Relaxed structures: amorphous SiO2/HfO2 with an oxide layer of 50% Ag and 50% Ti

Each slab has the added oxide between SiO2 below and HfO2 above. Learned potentials melted, quenched and relaxed it. DFT then relaxed only its middle, for up to 12 steps.

A slab (Ag4Hf24O106Si24Ti4), relaxed in r2SCAN:
162
Lattice="10.5 0 0 0 10.5 0 0 0 29" pbc="T T F"
O 6.88 1.986 5.461
O 9.453 3.037 5.451
O 0.9 5.006 5.555
O 8.8 5.603 5.676
O 7.811 8.13 5.697
O 8.746 0.333 5.834
O 3.539 5.602 5.853
Si 8.409 1.913 6.037
O 6.226 5.941 5.955
O 4.389 0.881 6.114
Si 9.922 4.499 6.071
O 1.839 7.519 6.065
O 4.967 3.49 6.16
Si 2.026 5.938 6.318
Si 7.684 6.596 6.298
Si 5.539 1.998 6.384
O 10.185 8.838 6.384
Si 8.664 9.329 6.445
O 2.057 10.131 6.366
Si 4.941 5.082 6.471
Si 1.22 8.806 6.808
Si 3.386 0.126 7.155
O 8.416 2.32 7.608
O 10.035 4.465 7.7
O 3.985 9.291 7.841
O 5.978 1.661 7.93
O 1.813 5.718 7.919
O 7.998 6.759 7.912
O 8.048 9.364 7.965
O 4.933 5.23 8.075
O 3.024 1.074 8.399
O 1.264 8.725 8.43
O 1.68 3.224 8.497
Si 0.859 4.606 8.614
O 5.887 7.891 8.623
Si 7.259 2.281 8.724
Si 7.469 8.053 8.764
Si 4.512 8.521 9.142
Si 2.767 2.337 9.348
O 6.695 3.677 9.392
Si 5.205 4.381 9.425
O 4.089 3.231 9.585
O 3.548 7.359 9.639
O 7.769 1.196 9.809
O 10.16 10.245 9.85
Si 0.804 9.079 9.926
O 0.465 5.082 10.107
O 4.882 9.566 10.285
O 7.78 8.168 10.361
Si 9.102 0.723 10.652
O 5.027 5.417 10.691
O 0.447 7.677 10.687
O 2.066 9.7 10.725
O 2.374 1.786 10.849
Si 3.892 6.55 10.992
O 9.667 2.092 11.234
Si 0.888 6.195 11.224
O 2.495 5.951 11.451
Si 2.448 0.409 11.729
Si 7.743 8.872 11.843
O 8.585 10.24 11.834
Si 4.823 9.296 11.867
O 4.408 7.671 12.097
O 3.915 0.037 12.366
O 6.305 9.357 12.431
Ag 7.959 2.777 12.577
O 0.304 5.885 12.685
O 8.298 7.838 12.942
O 1.437 0.453 13.007
Ag 0.174 2.68 12.969
O 2.407 8.592 13.466
O 10.349 9.049 13.929
O 6.547 3.353 14.087
Si 1.339 9.66 14.067
O 2.849 5.372 14.329
Ag 6.211 5.426 14.295
Si 9.042 8.212 14.347
Hf 0.818 5.567 14.57
Hf 3.398 7.301 14.568
O 0.465 3.631 14.808
O 5.449 7.277 14.924
O 9.422 6.726 14.973
O 8.111 9.118 15.326
O 1.577 7.167 15.574
O 1.659 10.008 15.587
O 8.538 1.622 15.746
Ti 6.842 2.866 15.789
Ag 4.035 4.341 15.883
O 6.154 1.194 15.995
O 8.292 4.207 16.138
Ti 7.565 0.073 16.408
Hf 9.925 2.927 16.412
O 3.662 8.211 16.366
Ti 5.476 7.934 16.705
Hf 8.952 6.011 16.876
Hf 1.696 8.607 17.143
O 5.656 3.587 17.177
O 0.113 4.822 17.189
O 7.208 7.05 17.198
O 1.324 2.473 17.438
O 10.287 7.637 17.44
O 5.884 9.599 17.352
O 0.612 10.297 17.936
O 8.269 0.121 18.035
O 4.983 7.01 18.286
Ti 2.058 1.018 18.375
O 9.31 2.788 18.369
O 3.138 9.875 18.418
O 2.143 7.133 18.585
O 3.782 1.742 18.763
O 8.756 5.864 18.919
Hf 5.115 3.345 19.116
Hf 0.416 3.46 19.088
O 3.485 4.531 19.118
Hf 5.013 10.414 19.13
Hf 7.044 6.999 19.224
Hf 10.486 6.968 19.334
Hf 9.666 10.035 19.358
Hf 3.63 6.379 19.562
O 8.689 8.335 19.566
O 1.033 1.609 19.825
O 6.062 1.589 19.765
O 6.099 5.188 19.826
O 0.889 5.231 19.902
O 0.717 8.75 19.921
O 6.014 8.736 19.887
O 4.802 3.398 21.463
O 10.052 3.393 21.455
O 4.802 6.898 21.462
O 10.05 6.896 21.455
O 4.804 10.4 21.463
O 10.053 10.398 21.459
O 2.083 3.399 21.65
O 7.331 3.4 21.657
O 2.082 6.897 21.655
O 7.332 6.901 21.662
O 2.083 10.397 21.654
O 7.333 10.402 21.657
Hf 0.968 1.647 21.936
Hf 6.217 1.651 21.946
Hf 0.97 5.146 21.937
Hf 6.22 5.15 21.947
Hf 0.97 8.647 21.939
Hf 6.22 8.652 21.945
Hf 3.553 3.397 23.046
Hf 8.807 3.397 23.044
Hf 3.556 6.896 23.047
Hf 8.809 6.898 23.047
Hf 3.555 10.397 23.046
Hf 8.807 10.4 23.046
O 4.853 1.647 23.423
O 10.105 1.648 23.415
O 4.854 5.149 23.421
O 10.105 5.146 23.412
O 4.853 8.647 23.418
O 10.105 8.643 23.415
O 2.41 1.65 23.462
O 7.662 1.651 23.471
O 2.41 5.147 23.467
O 7.664 5.149 23.473
O 2.411 8.648 23.468
O 7.663 8.654 23.472

A slab (Ag4Hf24O106Si24Ti4), relaxed in r2SCAN:
162
Lattice="10.5 0 0 0 10.5 0 0 0 29" pbc="T T F"
O 8.882 0.385 5.134
O 0.942 1.291 5.228
O 6.196 0.616 5.447
O 3.593 0.827 5.361
O 0.524 9.231 5.357
O 0.556 6.672 5.588
Si 10.387 0.167 5.714
O 7.774 2.646 5.927
O 2.601 3.229 5.87
Si 7.65 1.052 5.98
Si 2.325 1.642 5.97
O 9.667 4.363 6.085
O 2.803 8.039 6.093
Si 1.197 8.036 6.209
Si 4.857 0.524 6.345
O 5.389 7.23 6.276
O 7.023 5.058 6.35
Si 8.195 3.984 6.706
O 4.294 5.002 6.681
Si 0.125 5.529 6.655
Si 5.708 5.776 6.938
Si 4.173 8.086 6.954
O 4.696 9.592 7.046
Si 2.924 4.26 7.085
O 10.269 0.291 7.324
O 1.544 5.079 7.315
O 7.701 0.554 7.532
O 2.305 1.253 7.573
O 4.858 1.587 7.603
O 9.619 6.216 7.749
O 0.794 8.129 7.807
O 8.791 8.791 8.229
Si 8.999 10.402 8.235
O 8.339 3.732 8.303
O 3.883 7.493 8.447
Si 3.509 1.893 8.48
O 3.242 3.494 8.49
O 5.988 5.991 8.525
Si 9.894 7.629 8.485
Si 4.992 6.893 9.482
O 9.22 0.226 9.812
Si 7.905 3.502 9.819
O 3.763 1.528 10.005
O 6.458 2.827 9.985
O 5.758 8.209 10.04
O 10.248 7.433 10.051
O 8.022 4.982 10.446
Ag 1.946 8.012 10.412
O 9.028 2.661 10.624
O 4.091 6.178 10.638
Ag 0.639 5.463 10.867
O 5.865 0.255 10.98
Si 9.574 1.221 11.062
Ti 5.229 2.108 11.123
O 0.685 1.333 11.205
Si 5.372 9.272 11.221
Ag 8.466 8.746 11.256
O 3.7 9.315 11.466
O 4.521 3.775 11.688
Si 4.591 5.35 12.007
Si 7.65 5.381 11.951
O 6.146 5.856 12.033
O 1.635 3.731 12.059
Si 1.6 2.126 12.292
O 8.637 6.613 12.276
O 8.936 0.655 12.448
O 3.018 1.277 12.498
O 6.037 8.606 12.538
O 6.203 2.077 12.809
Si 3.107 10.157 12.761
O 7.906 4.15 12.974
O 1.581 9.707 13.002
O 0.324 5.714 13.442
O 3.986 5.874 13.401
O 10.11 8.251 13.506
Si 9.598 6.732 13.589
O 0.869 2.192 13.774
Si 6.836 3.192 13.758
Ti 1.151 4.124 14.025
O 4.021 9.791 14.039
Si 0.729 9.134 14.276
Hf 8.621 0.617 14.419
Hf 5.679 8.729 14.461
O 5.834 4.039 14.678
O 7.288 9.781 14.708
O 8.582 6.593 14.811
O 7.726 2.403 14.928
O 2.694 4.159 14.861
O 10.338 10.311 14.987
O 1.713 8.322 15.233
Hf 4.294 5.205 15.375
O 5.678 6.892 15.432
Ag 1.865 1.155 15.585
O 0.136 4.104 15.588
Hf 7.558 6.628 16.424
O 4.959 9.303 16.443
Hf 3.136 8.502 16.673
O 3.026 6.402 16.821
Hf 6.741 2.849 16.905
O 7.758 0.936 17.014
O 4.898 3.896 16.984
O 7.564 4.708 17.006
O 2.312 2.754 17.165
Ti 0.748 3.665 17.188
O 2.148 10.097 17.195
O 7.437 8.45 17.281
O 9.317 6.583 17.476
O 5.339 1.523 17.596
Hf 6.285 10.195 17.734
O 9.701 2.903 17.753
O 9.977 9.909 18.097
Ti 3.825 2.809 18.223
O 0.522 5.014 18.472
Hf 8.847 4.803 18.633
Hf 9.094 8.201 18.676
Hf 9.152 1.169 18.769
Hf 2.124 6.341 18.757
O 3.256 8.164 18.753
O 7.515 2.973 18.932
O 3.235 1.218 19.023
O 3.254 4.582 18.978
Hf 1.44 10.036 19.018
O 0.681 7.911 19.063
O 7.614 6.386 19.186
O 7.688 10.054 19.208
O 0.492 1.185 19.48
O 5.216 9.885 19.941
O 5.101 2.924 20.072
O 5.08 6.445 20.287
O 8.515 1.29 20.74
O 8.603 4.579 20.672
O 8.583 8.209 20.704
Hf 4.076 1.213 20.831
O 2.631 6.445 20.772
Hf 4.146 8.181 20.763
O 2.662 9.883 20.816
Hf 4.126 4.645 20.857
O 2.816 2.922 20.98
Hf 7.029 2.929 21.1
Hf 7.029 6.432 21.099
Hf 7.029 9.93 21.103
O 6.139 1.179 21.725
O 6.141 4.68 21.718
O 6.138 8.18 21.726
O 0.114 2.92 21.756
O 0.113 6.425 21.759
O 0.113 9.924 21.768
Hf 9.551 1.177 22.472
Hf 9.553 4.678 22.459
Hf 9.551 8.178 22.468
O 3.191 1.176 22.645
O 3.193 4.679 22.644
Hf 1.865 2.925 22.692
Hf 1.866 6.426 22.695
O 3.195 8.178 22.656
Hf 1.866 9.923 22.698
O 8.337 2.927 22.819
O 8.335 6.422 22.815
O 8.334 9.924 22.825
O 0.826 1.178 23.541
O 0.826 4.673 23.532
O 0.825 8.172 23.54

A slab (Ag4Hf24O106Si24Ti4), relaxed in r2SCAN:
162
Lattice="10.5 0 0 0 10.5 0 0 0 29" pbc="T T F"
O 8.595 2.858 5.346
O 0.786 3.398 5.522
O 10.207 0.818 5.61
O 5.875 2.416 5.667
O 2.65 5.409 5.684
O 3.262 2.797 5.821
Si 10.053 2.413 5.948
O 3.583 8.041 5.894
O 1.741 9.798 5.886
O 4.184 0.282 6.106
Si 7.246 3.088 6.247
Si 2.167 3.931 6.225
O 9.866 8.601 6.304
Si 4.482 1.883 6.351
Si 0.245 10.005 6.42
O 7.181 4.684 6.53
O 5.073 6.066 6.458
Si 3.532 6.531 6.498
O 7.477 7.368 6.496
Si 3.209 9.513 6.482
Si 6.567 6.095 7.033
Si 8.673 8.107 7.328
O 10.048 2.59 7.558
O 7.49 2.323 7.656
O 4.572 2.184 7.941
O 2.063 4.099 7.86
O 2.935 6.519 8.019
O 0.291 10.341 8.011
O 3.147 9.309 8.084
O 8.343 9.506 8.123
Si 8.811 2.454 8.578
O 8.938 7.068 8.597
O 6.499 6.269 8.654
Si 2.335 5.307 8.931
Si 9.527 10.202 9.02
O 9.013 1.133 9.464
Si 4.396 1.807 9.5
Si 7.729 6.655 9.644
Si 3.542 9.493 9.622
O 8.893 3.585 9.716
O 3.275 0.617 9.782
O 3.625 5.193 9.88
O 1.051 5.572 9.854
O 5.134 9.308 9.943
O 5.842 1.301 10.003
O 9.778 9.357 10.38
O 3.842 2.841 10.577
O 7.504 7.949 10.564
O 2.628 8.709 10.688
O 7.894 5.554 10.796
Si 5.925 10.425 10.849
Si 8.709 4.224 11.202
Si 3.733 4.322 11.224
Si 8.467 9.018 11.289
O 7.457 10.286 11.292
Si 1.037 5.438 11.493
Ag 2.233 1.044 11.76
O 2.256 4.443 11.947
O 10.125 4.735 11.853
O 4.958 4.685 12.13
O 1.329 6.909 12.129
O 5.08 0.013 12.232
Si 2.617 7.949 12.164
O 7.915 3.29 12.256
O 3.99 7.202 12.434
O 8.856 8.667 12.797
O 2.378 9.098 13.316
O 5.659 2.269 13.464
Si 7.003 3.252 13.647
Hf 5.257 6.081 13.58
Si 5.397 0.688 13.678
O 1.886 1.841 13.651
O 6.682 4.746 14.078
O 6.531 7.537 14.192
Ti 7.672 8.864 14.213
O 6.789 0.055 14.306
O 4.141 0.237 14.585
Ag 3.006 3.634 14.579
Si 3.094 9.469 14.767
O 7.743 2.497 14.876
O 9.949 1.087 14.992
O 4.059 5.503 15.014
Ti 1.228 1.315 15.168
O 3.841 8.211 15.376
Ti 8.293 0.921 15.62
Ag 10.451 8.035 15.593
O 8.623 9.357 15.628
O 1.89 10.063 15.743
O 1.758 2.568 16.344
O 1.669 6.784 16.305
Ti 3.489 6.599 16.377
O 8.033 1.297 17.368
O 3.014 5.174 17.659
O 4.917 7.115 17.663
Ag 6.459 9.62 17.657
O 0.055 0.897 17.878
O 5.396 1.204 17.851
O 5.475 4.344 17.936
O 8.004 4.426 17.875
O 7.679 7.718 17.894
O 10.467 7.92 18.007
Hf 1.15 9.653 18.13
Hf 6.696 2.741 18.249
O 0.41 4.399 18.16
Hf 1.353 2.512 18.296
Hf 6.745 6.034 18.273
Hf 1.372 6.256 18.372
O 2.555 8.238 18.392
O 2.51 0.576 18.558
Hf 4.229 1.045 19.433
O 2.964 2.87 19.402
Hf 4.049 4.552 19.394
Hf 9.204 0.879 19.476
Hf 9.316 4.406 19.478
Hf 4.147 7.787 19.479
Hf 9.032 7.914 19.461
O 8.152 9.744 19.596
O 8.102 2.6 19.683
O 8.073 6.085 19.807
O 2.829 6.177 19.879
O 5.453 6.168 19.943
O 4.945 9.643 19.866
O 0.241 9.723 19.918
O 0.112 2.594 19.952
O 5.442 2.723 19.95
O 0.047 6.201 19.957
O 4.208 0.922 21.607
O 9.459 0.928 21.601
O 4.204 4.426 21.604
O 9.453 4.428 21.602
O 4.207 7.926 21.607
O 9.456 7.919 21.604
O 1.484 0.921 21.803
O 6.736 0.922 21.794
O 1.482 4.422 21.807
O 6.732 4.422 21.795
O 1.484 7.916 21.805
O 6.733 7.923 21.795
Hf 0.369 2.671 22.088
Hf 5.618 2.671 22.085
Hf 0.367 6.169 22.094
Hf 5.617 6.172 22.084
Hf 0.371 9.669 22.088
Hf 5.617 9.672 22.089
Hf 2.955 0.919 23.192
Hf 8.205 0.922 23.184
Hf 2.956 4.42 23.193
Hf 8.202 4.421 23.186
Hf 2.955 7.918 23.194
Hf 8.203 7.921 23.186
O 1.807 2.67 23.619
O 4.248 2.671 23.558
O 7.055 2.672 23.612
O 9.496 2.674 23.557
O 1.808 6.169 23.625
O 4.251 6.172 23.561
O 7.056 6.172 23.61
O 9.497 6.171 23.566
O 1.806 9.668 23.617
O 4.249 9.674 23.564
O 7.056 9.672 23.612
O 9.497 9.675 23.555

A slab (Ag4Hf24O106Si24Ti4), relaxed in r2SCAN:
162
Lattice="10.5 0 0 0 10.5 0 0 0 29" pbc="T T F"
O 2.804 2.815 5.478
O 8.186 3.61 5.459
O 5.684 2.677 5.625
O 4.209 0.537 5.689
O 9.304 6.249 5.715
O 7.726 0.898 5.843
O 0.268 4.088 5.799
O 0.856 7.983 5.9
Si 4.201 2.12 6.051
Si 7.235 2.443 6.133
Si 9.264 4.665 6.132
O 8.827 8.846 6.142
O 6.186 9.282 6.121
O 3.549 8.567 6.208
Si 1.425 3.113 6.369
Si 9.853 7.605 6.452
Si 4.667 9.713 6.509
Si 7.643 9.903 6.535
O 0.707 1.694 6.763
Si 2.077 8.446 6.884
O 1.689 9.894 7.489
O 4.124 2.274 7.656
O 8.797 4.752 7.687
O 7.365 2.613 7.756
O 1.978 3.761 7.755
Si 0.971 0.713 8.046
O 2.145 7.383 8.117
O 10.065 7.369 8.078
O 4.688 10.034 8.098
O 7.71 10.076 8.145
Si 2.926 2.761 8.623
Si 7.881 3.848 8.673
O 10.11 0.345 8.809
O 1.993 1.491 9.053
Si 0.854 7.152 9.081
Si 8.634 0.03 9.378
O 6.557 4.384 9.389
O 0.89 5.522 9.399
O 9.007 3.656 9.848
Si 4.553 9.907 9.753
O 3.467 3.526 9.908
O 7.932 1.269 10.137
O 4.983 8.435 10.232
O 5.564 0.404 10.519
O 8.745 9.323 10.476
O 3.043 10.033 10.457
O 6.575 6.613 10.598
O 0.905 7.49 10.688
Si 6.481 5.048 10.856
Si 1.023 5.826 10.98
Si 6.801 1.133 11.33
Si 3.596 4.238 11.329
Si 9.156 4.049 11.4
Si 5.733 7.694 11.446
O 5.044 4.856 11.518
O 2.435 5.348 11.598
O 7.725 4.681 11.843
O 10.291 5.173 11.778
O 1.22 1.086 11.86
Si 2.345 10.407 11.877
Si 8.24 9.256 12.019
O 6.238 2.401 12.051
O 9.567 2.741 12.229
O 6.92 8.403 12.272
O 7.689 0.236 12.444
O 3.48 3.171 12.493
O 4.724 7.265 12.639
O 1.598 9.209 12.745
O 3.536 0.495 12.844
O 9.418 8.582 12.927
Ti 0.242 1.845 13.272
Si 3.422 1.964 13.496
Si 0.243 9.202 13.648
Ag 6.74 3.305 13.869
O 10.244 0.224 13.95
O 1.922 2.243 14.193
Ti 4.682 7.04 14.472
O 9.773 2.632 14.818
O 4.259 2.06 14.87
O 5.083 5.383 15.132
O 2.97 7.278 15.113
O 0.441 8.453 15.088
Ag 8.326 0.431 15.344
Ag 2.853 4.864 15.344
O 7.539 4.571 15.413
O 5.727 8.142 15.41
Ag 8.985 7.397 15.759
Ti 9.009 3.652 15.993
Ti 2.749 1.891 16.078
O 1.418 0.727 16.219
O 10.05 5.188 16.325
Hf 1.932 8.246 16.514
Hf 6.163 4.911 16.902
O 7.508 2.681 17.109
O 2.202 3.413 17.073
O 7.343 6.784 17.156
O 3.692 8.971 17.16
O 3.867 1.002 17.273
Hf 5.661 8.22 17.415
O 9.187 10.271 17.418
O 6.451 10.135 17.53
O 4.922 3.376 17.552
O 4.788 6.355 17.634
O 10.038 2.919 17.668
O 1.763 6.619 17.687
Hf 5.872 1.548 17.787
Hf 0.667 4.711 17.916
Hf 0.368 0.765 17.964
O 1.428 9.505 18.24
O 7.306 4.736 18.742
Hf 3.233 10.181 18.887
Hf 8.438 3.019 19.034
Hf 3.348 3.073 18.995
O 1.985 1.44 19.076
Hf 3.379 6.353 19.079
Hf 8.2 6.682 19.068
Hf 8.092 9.967 19.064
O 6.906 8.237 19.192
O 7.172 1.409 19.318
O 2.081 4.68 19.331
O 9.763 4.929 19.4
O 9.451 8.25 19.439
O 4.579 1.34 19.517
O 4.178 8.313 19.486
O 9.659 1.209 19.568
O 4.498 4.768 19.617
O 3.251 3.043 21.158
O 8.502 3.051 21.162
O 3.256 6.549 21.157
O 8.504 6.548 21.163
O 8.506 10.048 21.162
O 3.255 10.054 21.162
O 0.53 3.049 21.358
O 5.78 3.046 21.355
O 0.532 6.547 21.352
O 5.782 6.549 21.359
O 0.532 10.048 21.36
O 5.784 10.049 21.353
Hf 4.665 1.297 21.646
Hf 9.918 1.297 21.646
Hf 4.669 4.797 21.641
Hf 9.916 4.798 21.646
Hf 4.67 8.299 21.643
Hf 9.918 8.297 21.646
Hf 2.003 3.046 22.745
Hf 7.251 3.047 22.746
Hf 2.004 6.546 22.741
Hf 7.255 6.547 22.749
Hf 2.004 10.047 22.747
Hf 7.253 10.048 22.745
O 3.297 1.299 23.121
O 8.545 1.3 23.117
O 3.298 4.797 23.111
O 8.547 4.799 23.121
O 3.298 8.299 23.113
O 8.548 8.297 23.119
O 0.855 1.298 23.173
O 6.104 1.297 23.172
O 0.857 4.8 23.171
O 6.106 4.797 23.17
O 0.857 8.295 23.172
O 6.107 8.301 23.174

A slab (Ag4Hf24O106Si24Ti4), relaxed in r2SCAN:
162
Lattice="10.5 0 0 0 10.5 0 0 0 29" pbc="T T F"
O 7.322 1.73 5.429
O 6.641 9.567 5.509
O 9.236 10.458 5.538
O 7.77 4.581 5.747
O 7.495 7.1 5.695
O 0.609 8.67 5.654
O 1.306 0.767 5.898
Si 7.697 0.242 5.982
O 10.034 6.24 5.961
O 4.83 7.526 6.097
O 2.22 6.694 6.155
Si 6.352 8.117 6.241
Si 0.179 10.134 6.193
Si 7.357 3.101 6.336
Si 8.454 5.959 6.337
O 3.028 2.708 6.368
O 4.219 4.967 6.457
Si 0.727 7.261 6.455
Si 3.73 6.478 6.721
O 5.844 3.1 6.953
Si 1.938 1.7 7.07
Si 4.263 3.494 7.124
O 8.655 2.882 7.264
O 7.672 0.173 7.616
O 6.643 8.289 7.824
O 0.143 10.117 7.823
O 0.671 2.4 7.871
O 8.443 6.073 7.971
O 0.541 7.594 8.056
O 2.887 0.908 8.156
O 3.634 6.554 8.319
Si 9.725 2.888 8.452
Si 7.491 9.409 8.625
O 3.903 3.24 8.716
Si 0.024 8.908 8.903
O 10.012 4.357 9.087
O 8.912 8.829 9.097
Si 3.214 1.954 9.414
Si 8.979 5.54 9.405
O 9.238 1.946 9.67
Si 3.97 6.545 9.898
O 6.565 9.605 9.915
O 7.679 4.905 10.13
O 1.87 2.449 10.174
O 5.098 5.431 10.263
O 9.675 6.572 10.432
O 0.573 8.774 10.443
O 4.197 1.373 10.538
O 4.501 8.018 10.464
O 2.633 6.188 10.686
Si 6.511 5.522 11.038
Si 5.98 8.527 10.97
O 6.797 7.116 11.213
Si 9.112 1.711 11.275
O 8.707 0.172 11.479
Si 10.297 7.634 11.485
Ag 2.358 9.467 11.521
Si 1.44 2.861 11.69
O 7.951 2.674 11.878
O 1.186 4.432 11.924
O 0.051 2.067 11.987
Si 4.053 1.546 12.166
Si 2.066 5.783 12.175
O 0.967 6.996 12.397
O 6.211 9.315 12.361
O 6.501 4.718 12.474
O 9.239 8.319 12.459
O 2.758 2.469 12.559
O 3.715 0.069 12.688
O 5.415 2.246 12.699
Si 6.769 3.112 12.892
Ti 8.007 9.684 12.9
O 3.215 5.69 13.292
Ag 5.097 7.425 13.894
O 8.119 0.625 13.95
Ag 7.909 6.106 14.329
O 7.255 3.066 14.44
O 7.413 8.397 14.437
Ag 4.576 10.173 14.458
O 1.419 4.554 14.947
Ti 3.25 4.9 15.218
Ti 8.307 1.832 15.39
O 4.128 3.428 15.563
O 4.323 6.354 15.621
O 9.732 3.136 15.69
O 9.672 5.921 15.679
Si 0.07 4.58 15.752
Ti 7.188 9.017 16.078
O 8.562 10.362 16.15
O 5.626 9.961 16.174
O 7.885 1.988 17.175
O 2.976 4.954 17.257
O 2.954 1.261 17.403
O 0.403 4.622 17.415
O 6.059 7.854 17.363
O 8.455 8.185 17.382
Hf 4.275 3.114 17.614
O 0.457 8.263 17.591
O 3.36 8.408 17.569
O 0.077 1.265 17.677
O 5.446 1.471 17.658
O 5.553 4.776 17.65
O 8.403 4.79 17.703
Hf 4.403 6.575 17.681
Hf 9.563 6.51 17.82
Hf 9.71 9.895 17.811
Hf 4.254 10.251 17.817
Hf 9.485 3.06 18.005
Hf 1.673 1.323 19.029
Hf 1.788 4.837 19.038
O 8.086 10.132 18.996
Hf 6.873 1.389 19.053
O 2.866 3.108 19.135
Hf 6.929 4.799 19.11
Hf 7.009 8.231 19.098
Hf 1.871 8.327 19.064
O 2.917 6.53 19.236
O 8.171 6.601 19.344
O 0.354 6.421 19.432
O 5.58 9.998 19.419
O 2.843 10.134 19.35
O 8.121 2.976 19.471
O 0.364 3.1 19.531
O 5.586 3.087 19.534
O 5.606 6.596 19.519
O 0.36 10.012 19.537
O 1.49 1.3 21.188
O 6.739 1.3 21.178
O 1.489 4.798 21.185
O 6.737 4.803 21.178
O 1.491 8.303 21.183
O 6.739 8.299 21.176
O 4.212 1.303 21.37
O 9.464 1.3 21.378
O 4.208 4.8 21.369
O 9.463 4.802 21.377
O 4.213 8.301 21.377
O 9.461 8.304 21.372
Hf 0.08 3.051 21.669
Hf 5.328 3.052 21.657
Hf 5.325 6.55 21.659
Hf 0.076 6.554 21.663
Hf 0.08 10.051 21.668
Hf 5.328 10.053 21.657
Hf 2.746 1.3 22.769
Hf 7.992 1.299 22.764
Hf 2.742 4.799 22.767
Hf 7.989 4.8 22.764
Hf 2.742 8.3 22.768
Hf 7.989 8.3 22.762
O 1.447 3.052 23.145
O 6.696 3.053 23.131
O 1.444 6.555 23.136
O 6.691 6.551 23.134
O 1.45 10.05 23.143
O 6.696 10.052 23.132
O 3.891 3.051 23.186
O 9.136 3.05 23.19
O 3.886 6.547 23.188
O 9.134 6.553 23.187
O 9.138 10.048 23.191
O 3.892 10.054 23.187

A slab (Ag4Hf24O106Si24Ti4), relaxed in r2SCAN:
162
Lattice="10.5 0 0 0 10.5 0 0 0 29" pbc="T T F"
O 9.89 1.242 5.312
O 2.17 0.05 5.353
O 4.675 0.869 5.378
O 7.197 1.579 5.555
O 4.207 8.718 5.714
O 5.341 3.475 5.833
Si 0.76 0.581 6.005
Si 3.661 10.243 5.982
Si 5.706 1.906 6.098
O 4.379 6.017 6.092
O 2.787 3.875 6.194
Si 8.631 1.666 6.305
Si 4.265 4.461 6.547
Si 4.683 7.5 6.705
O 0.191 9.733 6.712
O 1.183 1.843 6.93
O 8.65 3.185 6.894
O 0.354 4.46 6.863
O 6.298 7.531 6.966
Si 1.56 3.396 7.142
O 8.454 5.859 7.269
O 8.646 0.603 7.548
Si 9.352 4.511 7.498
O 3.704 10.429 7.608
O 5.608 1.663 7.715
Si 7.62 7.162 7.853
O 8.622 8.437 7.85
Si 9.533 9.768 7.854
O 3.813 7.754 8.06
O 4.452 4.374 8.171
Si 4.726 0.668 8.638
O 2.054 3.38 8.687
O 9.582 4.357 9.094
Si 3.294 4.334 9.291
O 6.8 7.207 9.258
O 10.197 9.688 9.34
O 5.661 9.843 9.325
O 2.713 5.822 9.544
Si 3.179 7.374 9.464
O 1.845 8.238 9.572
O 10.016 7.013 9.789
O 3.87 1.244 9.851
Si 0.341 8.394 10.108
Si 5.871 8.358 10.065
Si 9.604 5.536 10.361
O 4.385 7.765 10.458
O 4.078 3.855 10.595
Ag 0.936 2.644 11
O 8.224 5.751 11.208
O 0.333 5.06 11.326
Si 3.578 0.945 11.445
O 6.686 8.116 11.465
O 2.708 10.075 11.626
O 0.458 8.692 11.686
Si 7.026 6.592 12.031
O 5.046 0.746 12.113
O 2.768 2.158 12.099
O 5.674 5.633 12.081
Ti 4.376 4.354 12.294
Si 1.619 9.386 12.604
O 2.675 5.001 12.737
Si 1.041 5.069 12.834
O 5.225 3.063 13.31
O 0.402 3.696 13.44
Si 5.474 1.436 13.526
O 0.863 10.472 13.545
O 7.439 6.889 13.562
O 2.343 8.29 13.576
O 0.615 6.404 13.655
O 6.995 1.02 13.898
Ag 2.47 2.261 14.359
O 4.485 0.895 14.687
Si 1.555 7.339 14.677
O 4.807 8.019 15.003
Ti 9.998 3.403 15.065
O 8.151 3.534 15.072
Ti 6.349 7.106 15.058
O 9.027 10.282 15.153
Si 7.515 0.356 15.313
Ti 0.376 10.393 15.297
O 6.138 5.227 15.464
O 0.685 8.47 15.534
Ag 4.29 4.169 15.649
O 2.279 6.321 15.681
O 0.132 1.842 15.825
Ag 9.443 6.84 15.839
O 6.456 9.721 15.8
O 0.085 4.758 15.933
Hf 4.297 9.767 15.921
O 2.181 0.37 15.978
Si 7.273 4.27 16.21
O 7.418 7.603 16.381
O 7.444 1.433 16.496
O 2.641 3.377 16.667
O 8.227 5.204 17.099
O 3.109 8.685 17.069
Hf 1.705 5.147 17.285
Hf 1.637 1.783 17.445
O 6.443 3.602 17.54
O 5.227 10.341 17.817
O 0.317 10.409 17.9
O 0.504 6.948 18.024
O 5.502 7.001 18.043
Hf 6.694 8.713 17.968
O 0.643 3.487 18.157
Hf 1.531 8.715 18.179
Hf 6.783 1.613 18.345
O 2.943 5.86 18.633
O 2.795 0.906 18.749
Hf 6.915 5.573 18.664
O 7.843 10.206 18.718
O 7.951 7.399 18.964
O 8.493 2.079 19.205
Hf 9.627 0.147 19.574
Hf 4.216 6.959 19.626
Hf 9.871 3.507 19.695
Hf 9.74 6.796 19.665
O 2.884 8.663 19.685
Hf 4.22 10.404 19.668
O 8.48 5.038 19.771
O 5.585 1.435 19.979
O 5.538 8.742 19.975
O 0.031 8.756 19.981
O 0.323 1.678 20.13
O 5.557 5.411 20.115
O 0.443 5.235 20.164
O 9.631 3.45 21.753
O 4.38 3.456 21.757
O 4.373 6.965 21.761
O 9.625 6.96 21.754
O 4.371 10.463 21.758
O 9.622 10.46 21.752
O 1.659 3.458 21.946
O 6.908 3.458 21.945
O 1.651 6.96 21.953
O 6.9 6.961 21.955
O 1.649 10.461 21.952
O 6.899 10.459 21.954
Hf 0.537 1.709 22.238
Hf 5.787 1.71 22.241
Hf 0.543 5.205 22.237
Hf 5.791 5.207 22.242
Hf 0.536 8.71 22.239
Hf 5.785 8.711 22.247
Hf 3.124 3.458 23.34
Hf 8.376 3.455 23.337
Hf 3.122 6.96 23.343
Hf 8.375 6.958 23.339
Hf 3.12 10.461 23.343
Hf 8.372 10.458 23.339
O 4.415 1.71 23.715
O 9.665 1.705 23.712
O 4.419 5.209 23.711
O 9.67 5.204 23.705
O 4.414 8.715 23.719
O 9.666 8.71 23.709
O 1.973 1.713 23.767
O 7.225 1.711 23.767
O 1.979 5.207 23.766
O 7.231 5.206 23.767
O 1.973 8.71 23.766
O 7.226 8.709 23.769
